Relaxed surfaces of Sr2CdIn3 (P3m1)

Miller indices refer to the conventional cell with roughly a = 5.0 Å, c = 8.1 Å. A slab's termination, or an adsorbate's site, needn't be the most stable one. Unless it was free, the lattice is the bulk crystal's, which may come from another functional.

A (10-12) slab (5 Cd, 15 In and 10 Sr atoms), relaxed in r2SCAN+rVV10 with the first 8 atoms held:
30
Lattice="4.9986 0 0 0 11.858 0 0 0 28.7452" pbc="T T F"
In 2.499 9.613 12.171
In 2.499 7.012 13.616
Cd 0 1.493 14.054
Sr 2.499 3.721 14.323
Sr 0 9.717 14.394
In 2.499 0.095 14.672
In 0 6.452 15.129
In 0 3.851 16.574
Sr 0 4.426 8.246
In 2.499 2.205 8.251
Sr 2.499 10.382 8.355
Cd 0 8.008 8.468
In 2.499 6.822 8.907
In 0 0.976 9.213
In 0 10.164 10.629
Cd 2.499 4.532 10.836
Sr 2.499 0.951 11.548
In 0 3.201 11.545
Sr 0 6.77 11.495
Cd 2.499 10.262 17.137
Sr 0 0.669 17.16
Sr 2.499 6.672 17.257
In 0 8.959 17.888
In 2.499 3.337 18.133
In 2.499 0.645 19.508
Cd 0 6.587 19.713
In 2.499 5.413 20.448
Sr 2.499 9.01 20.426
In 0 11.246 20.401
Sr 0 3.095 20.477

A (01-12) slab (5 Cd, 15 In and 10 Sr atoms), relaxed in r2SCAN+rVV10 with the first 8 atoms held:
30
Lattice="4.9986 0 0 0 11.858 0 0 0 28.5868" pbc="T T F"
In 2.499 5.094 12.013
Cd 2.499 7.546 13.616
In 0 1.207 14.054
Sr 0 4.965 14.262
Sr 2.499 10.827 14.333
In 2.499 2.754 14.513
In 0 8.254 14.971
Cd 0 10.706 16.574
Sr 2.499 4.282 8.243
In 0 6.533 8.182
Sr 0 10.189 8.228
Cd 2.499 0.637 8.318
In 2.499 7.789 8.98
In 0 1.785 9.064
Cd 0 4.374 10.597
In 2.499 10.073 10.876
Sr 2.499 1.875 11.405
Sr 0 7.744 11.483
In 0 11.509 11.482
In 2.499 4.311 17.106
Sr 2.499 8.051 17.103
Sr 0 2.032 17.18
In 0 5.768 17.679
In 2.499 11.406 18.025
Cd 2.499 2.193 19.468
In 0 8.102 19.549
In 0 3.408 20.311
Sr 2.499 5.672 20.378
In 2.499 9.324 20.411
Sr 0 11.589 20.389

A (21-32) slab (7 Cd, 21 In and 14 Sr atoms), relaxed in r2SCAN+rVV10 with the first 16 atoms held:
42
Lattice="9.5205 0 0 -4.2716 12.1389 0 0 0 25.2789" pbc="T T F"
Cd 2.412 1.016 10.959
Sr 6.939 5.233 11.133
Sr 4.886 11.267 11.097
In 4.154 3.35 11.276
In 1.484 9.65 11.51
In -0.525 2.286 12.251
Cd 6.348 8.576 12.476
Sr 3.573 6.688 12.614
Sr 5.626 0.655 12.65
In -1.43 10.91 12.793
In 0.172 5.071 13.027
In 3.411 9.846 13.769
Cd 5.036 3.997 13.993
Sr 2.261 2.11 14.131
Sr 0.043 8.215 14.168
In 6.778 6.332 14.31
In 6.72 4.411 7.896
Sr 4.312 1.975 8.141
Cd 4.752 10.441 8.104
Sr 2.201 8.091 8.207
In -1.223 6.855 8.331
In 0.877 0.843 8.399
In 1.992 11.41 9.062
Cd 4.107 5.412 9.236
Sr -1.25 10.091 9.372
Sr 0.873 3.986 9.479
In 5.581 7.921 9.513
In 7.499 1.93 9.654
In 0.404 7.044 10.862
In 8.842 0.301 14.388
In 1.626 5.524 15.703
Cd -0.599 11.602 15.7
Sr 8.272 3.385 15.805
Sr 6.186 9.459 15.856
In 5.03 2.055 16.241
In 2.938 8.159 16.23
Cd -1.139 6.676 16.808
In 0.876 0.536 16.962
Sr 4.829 5.418 17.118
Sr 2.752 11.52 17.133
In 2.317 3.044 17.288
In 0.237 9.184 17.274

A (12-32) slab (7 Cd, 21 In and 14 Sr atoms), relaxed in r2SCAN+rVV10 with the first 18 atoms held:
42
Lattice="9.5205 0 0 4.2716 12.1389 0 0 0 25.1976" pbc="T T F"
Cd 8.421 6.729 10.734
In 5.774 0.439 10.959
Sr 2.988 2.321 11.102
Sr 5.206 8.426 11.066
In 11.973 10.323 11.194
In 9.303 4.023 11.429
Cd 7.109 11.307 12.251
In 4.462 5.017 12.476
Sr 9.143 0.866 12.583
Sr 11.196 6.9 12.619
In 6.389 2.763 12.712
In 7.991 8.601 12.946
Cd 1.525 3.747 13.769
In 12.67 9.596 13.993
Sr 7.831 5.444 14.1
Sr 9.884 11.478 14.136
In 5.077 7.341 14.229
In 2.407 1.041 14.463
In 2.923 3.278 7.942
Sr 9.959 5.581 8.048
Cd 5.057 9.233 8.027
Sr 12.018 11.686 8.105
In 4.331 0.764 8.276
In 6.596 6.783 8.366
Cd 9.779 2.267 9.063
In 11.767 8.264 9.091
Sr 6.462 3.565 9.38
Sr 8.597 9.73 9.352
In 3.832 5.747 9.516
In 5.688 11.748 9.568
Cd 9.546 8.171 15.505
In 7.051 2.008 15.713
Sr 4.363 4.186 15.763
Sr 6.54 10.119 15.829
In 12.961 11.661 16.063
In 10.621 5.498 16.209
Cd 4.386 0.846 16.67
In 6.462 6.981 16.973
Sr 0.852 2.231 17.139
Sr 3.146 8.152 17.12
In 7.9 4.496 17.199
In 10.249 10.566 17.265

A (21-30) slab (7 Cd, 21 In and 14 Sr atoms), relaxed in r2SCAN+rVV10 with the first 14 atoms held:
42
Lattice="8.1027 0 0 0 13.2251 0 0 0 26.3079" pbc="T T F"
In 4.423 3.779 11.518
In 7.848 3.779 11.518
Sr 1.969 0.945 12.063
Sr 6.117 0.945 12.063
Cd 0.25 11.336 12.609
In 3.701 11.336 12.609
In 4.423 8.502 13.154
In 7.848 8.502 13.154
Sr 1.969 5.668 13.699
Sr 6.117 5.668 13.699
Cd 0.25 2.834 14.245
In 3.701 2.834 14.245
In 4.423 0 14.79
In 7.848 0 14.79
In 3.468 10.187 7.774
Cd 0.497 10.071 7.853
In 7.53 7.427 8.104
In 4.568 7.487 8.051
Sr 6.061 4.342 8.569
Sr 2.023 5.088 8.891
In 3.569 2.009 9.109
Cd 0.526 1.924 9.31
In 0.457 12.292 9.727
In 3.671 12.367 9.722
Sr 6.089 9.867 10.349
Sr 1.994 9.11 10.658
Cd 7.648 6.629 10.886
In 4.502 6.657 10.86
Sr 2.036 10.057 15.312
Sr 6.104 10.51 15.368
In 4.448 7.549 15.923
Cd 7.692 7.51 15.914
In 4.427 4.612 16.556
In 7.76 4.591 16.554
Sr 2.023 2.042 16.99
Sr 6.06 1.701 17.103
Cd 0.548 12.039 17.428
In 3.601 12.234 17.565
Sr 1.999 6.714 18.151
In 7.684 9.387 18.208
In 4.428 9.455 18.249
Sr 6.064 6.502 18.755

A (22-41) slab (18 Cd, 54 In and 36 Sr atoms), relaxed in r2SCAN+rVV10 with the first 40 atoms held:
108
Lattice="16.9588 0 0 -4.42 16.7421 0 0 0 26.5925" pbc="T T F"
In 13.768 6.62 11.405
In 11.558 14.991 11.405
Cd 15.724 1.167 11.482
Cd 13.514 9.538 11.482
Sr -0.329 4.39 11.744
Sr -2.539 12.761 11.744
In 2.063 2.037 12.008
In -0.147 10.408 12.008
In 1.28 7.8 12.118
In -0.93 16.171 12.118
Sr 3.636 5.437 12.376
Sr 1.426 13.808 12.376
In 6.762 0.293 12.64
In 4.552 8.664 12.64
Cd 6.508 3.211 12.717
Cd 4.298 11.582 12.717
Sr 7.414 6.435 12.979
Sr 5.204 14.806 12.979
In 9.806 4.081 13.243
In 7.596 12.452 13.243
In 11.233 1.473 13.353
In 9.023 9.844 13.353
Sr 11.378 7.481 13.612
Sr 9.168 15.852 13.612
In 14.505 2.337 13.875
In 12.295 10.708 13.875
Cd 14.251 5.255 13.952
Cd 12.041 13.626 13.952
Sr 0.408 0.108 14.214
Sr -1.802 8.479 14.214
In 0.59 6.125 14.478
In -1.62 14.496 14.478
In 2.017 3.517 14.588
In -0.193 11.888 14.588
Sr 4.372 1.154 14.847
Sr 2.162 9.525 14.847
In 5.289 4.381 15.11
In 3.079 12.752 15.11
Cd 5.035 7.299 15.187
Cd 2.825 15.67 15.187
In 8.521 0.676 7.891
Cd 7.681 3.435 8.032
Sr 8.186 6.844 7.994
In 11.379 1.406 8.112
In 10.514 4.232 8.102
In 9.231 12.876 8.166
Sr 6.086 14.653 8.204
In 9.885 10.001 8.285
Sr 12.136 7.391 8.535
Sr 9.924 16.337 8.58
In 12.834 10.706 8.82
In -0.618 2.651 8.871
Cd 12.113 13.489 8.909
Cd 15.309 5.483 9.039
Sr -1.038 8.973 9.159
Sr -3.009 16.702 9.35
In 1.327 6.334 9.388
In -0.068 14.817 9.445
In 2.395 3.589 9.485
In 0.752 12.035 9.601
Sr 2.976 9.48 9.718
Sr 5.152 1.431 9.75
In 6.056 4.731 10.038
In 3.768 12.784 10.012
Cd 3.251 15.663 10.113
Cd 5.924 7.623 10.317
Sr 6.781 10.919 10.295
In 11.586 0.046 10.776
Sr 8.957 2.235 10.794
Sr 12.939 3.326 10.762
In 10.418 5.669 10.839
In 9.143 8.401 10.753
In 8.371 14.108 10.837
Sr 10.605 11.702 11.285
Sr 8.216 2.184 15.258
In 9.724 5.484 15.849
In 8.56 8.231 15.79
Sr 5.907 10.545 15.793
Sr 9.853 11.805 15.823
In 7.153 13.824 15.785
In 6.128 16.545 15.759
Sr 12.046 3.025 16.326
In 12.924 6.28 16.382
Cd 12.241 9.115 16.403
Cd 15.114 1.138 16.538
In 11.381 15.035 16.602
Sr -3.231 12.327 16.783
Sr -1.126 4.492 16.861
In 1.184 1.898 17.069
In -2.557 15.787 17.084
In 0.631 7.617 17.168
In -0.243 10.442 17.273
Sr 0.496 13.951 17.311
Sr 2.871 4.967 17.448
Cd 6.102 3.002 17.614
Cd 2.721 11.092 17.626
In 3.628 8.288 17.691
In 6.814 0.194 17.803
Sr 6.669 6.472 17.997
Sr 4.577 14.282 18.005
In 9.693 1.025 18.347
In 8.934 3.864 18.347
Sr 8.423 15.909 18.329
In 8.25 9.605 18.445
In 7.62 12.493 18.56
Sr 10.641 6.99 18.7
In 11.051 10.406 18.73
Cd 10.556 13.192 18.668

A (0001) slab (2 Cd, 6 In and 4 Sr atoms), relaxed in r2SCAN+rVV10 with the first 5 atoms held:
12
Lattice="4.9986 0 0 -2.4993 4.3289 0 0 0 29.8728" pbc="T T F"
In 2.499 1.443 11.847
Cd 0 2.886 12.352
Sr 0 0 14.07
In 0 2.886 15.803
In 2.499 1.443 16.525
In 0 2.886 8.223
In 2.499 1.443 8.511
Sr 0 0 10.131
Sr 0 0 18.227
In 2.499 1.443 20.138
Cd 0 2.886 20.367
Sr 0 0 22.165

A (01-11) slab (4 Cd, 12 In and 8 Sr atoms), relaxed in r2SCAN+rVV10 with the first 10 atoms held:
24
Lattice="4.9986 0 0 -2.4993 9.1866 0 0 0 30.4534" pbc="T T F"
In 2.499 3.175 13.029
Sr 0 5.816 13.254
In 2.499 8.024 13.71
In 2.499 0.154 14.643
Sr 0 2.329 15.117
Cd 2.499 4.98 15.336
In 0 5.215 16.847
Sr 2.499 7.856 17.072
In 2.499 0.878 17.528
In 0 2.194 18.461
Cd 0 8.752 8.284
In 0 0.843 9.154
Sr 2.499 3.74 9.33
In 0 6.11 9.662
In 2.499 7.157 10.845
Sr 2.499 0.247 11.428
Cd 0 2.749 11.529
Sr 2.499 4.408 18.865
Cd 0 6.967 19.266
In 2.499 7.345 20.825
Sr 2.499 0.811 20.877
In 0 3.362 21.143
In 2.499 4.285 22.324
Sr 0 6.327 22.861

A (02-23) slab (7 Cd, 21 In and 14 Sr atoms), relaxed in r2SCAN+rVV10 with the first 15 atoms held:
42
Lattice="4.9986 0 0 -2.4993 20.7671 0 0 0 27.495" pbc="T T F"
Sr 0 6.95 12.255
In 2.499 9.205 12.298
In 2.499 4.313 12.52
Cd 0 15.542 12.767
In 0 10.671 12.972
Sr 2.499 12.895 13.039
Sr 0 18.687 13.944
In 0 0.175 13.987
In 2.499 16.05 14.209
Cd 2.499 6.512 14.456
In 2.499 1.641 14.661
Sr 0 3.865 14.728
Sr 2.499 9.658 15.633
In 0 11.912 15.676
In 0 7.02 15.898
Cd 0 20.634 8.542
Sr 2.499 3.926 8.704
In 0 6.225 8.892
In 0 1.264 9.183
Sr 0 9.933 9.588
In 2.499 7.439 9.822
Cd 2.499 12.296 9.791
Sr 2.499 15.995 10.433
In 0 18.32 10.405
In 0 13.263 10.793
Cd 0 3.662 11.075
In 2.499 19.609 11.307
Sr 2.499 1.137 11.499
Sr 0 15.636 16.325
Cd 2.499 18.199 16.3
In 2.499 13.33 16.379
In 2.499 3.37 17.123
Sr 0 0.783 17.324
In 0 18.936 17.719
Cd 0 9.352 17.836
In 0 4.532 18.093
Sr 2.499 6.766 18.307
In 2.499 15.096 18.716
In 2.499 10.378 18.927
Sr 0 12.622 19.11
In 0 16.218 19.747
Sr 2.499 18.311 19.918

A (12-31) slab (14 Cd, 42 In and 28 Sr atoms), relaxed in r2SCAN+rVV10 with the first 30 atoms held:
84
Lattice="11.858 0 0 4.752 18.4385 0 0 0 26.6267" pbc="T T F"
In 10.979 0.451 11.634
In 13.355 9.67 11.634
Sr 7.352 0.786 11.729
Sr 9.728 10.005 11.729
In 4.061 1.467 11.92
In 6.437 10.686 11.92
In 1.461 2.857 12.312
In 3.837 12.077 12.312
Sr 10.054 3.565 12.511
Sr 12.43 12.784 12.511
Cd 6.419 3.892 12.604
Cd 8.795 13.111 12.604
In 4.657 6.145 13.238
In 7.033 15.364 13.238
Sr 12.889 6.481 13.333
Sr 15.265 15.7 13.333
In 9.598 7.161 13.524
In 11.974 16.38 13.524
In 6.997 8.552 13.916
In 9.373 17.771 13.916
Sr 1.357 0.04 14.115
Sr 3.733 9.259 14.115
Cd 9.58 0.367 14.207
Cd 11.956 9.587 14.207
In 7.818 2.62 14.842
In 10.194 11.84 14.842
Sr 4.191 2.956 14.936
Sr 6.567 12.175 14.936
In 12.759 3.636 15.128
In 15.134 12.856 15.128
Sr 12.633 13.878 7.875
Cd 7.634 6.559 8.091
Cd 9.342 15.17 8.059
In 4.824 7.71 8.401
In 7.077 16.842 8.403
In 11.621 17.151 8.398
Sr 12.977 7.575 8.559
In 9.657 8.661 8.613
Sr 15.18 17.147 8.604
In 4.651 0.486 9.041
In 6.939 9.819 9.024
Cd 11.883 10.744 9.224
Sr 3.617 10.78 9.222
Sr 1.462 1.426 9.312
Cd 10.045 2.273 9.466
In 7.988 4.167 9.88
Sr 6.667 13.451 9.874
Sr 4.253 4.336 9.967
In 12.455 4.582 10.046
In 10.225 13.091 9.954
In 15.222 14.175 10.211
In 10.237 6.438 10.617
In 12.7 15.674 10.764
Cd 3.506 7.644 11.043
Cd 5.635 16.569 10.971
Sr 6.97 7.082 11.113
Sr 9.339 16.218 11.106
Sr 6.906 5.742 15.502
Sr 9.335 15.002 15.5
In 10.146 5.041 15.563
In 12.733 14.469 15.643
Cd 5.615 15.272 15.808
Cd 3.397 6.279 15.938
In 15.361 17.132 16.459
In 13.343 8.385 16.579
Sr 9.572 8.625 16.565
Sr 12.068 17.744 16.691
In 5.865 8.785 16.798
In 4.156 0.312 16.996
Sr 10.323 1.987 17.194
In 3.722 10.64 17.269
Sr 12.425 11.452 17.332
Cd 6.44 2.656 17.434
In 1.875 2.143 17.524
Cd 9.128 12.428 17.54
In 4.013 4.217 18.073
Sr 12.571 5.394 18.055
In 8.592 4.646 18.245
Sr 15.287 14.112 18.214
In 7.052 14.266 18.198
In 11.518 14.454 18.42
In 9.274 16.255 18.613
In 5.92 6.272 18.679
Sr 6.091 17.452 18.664
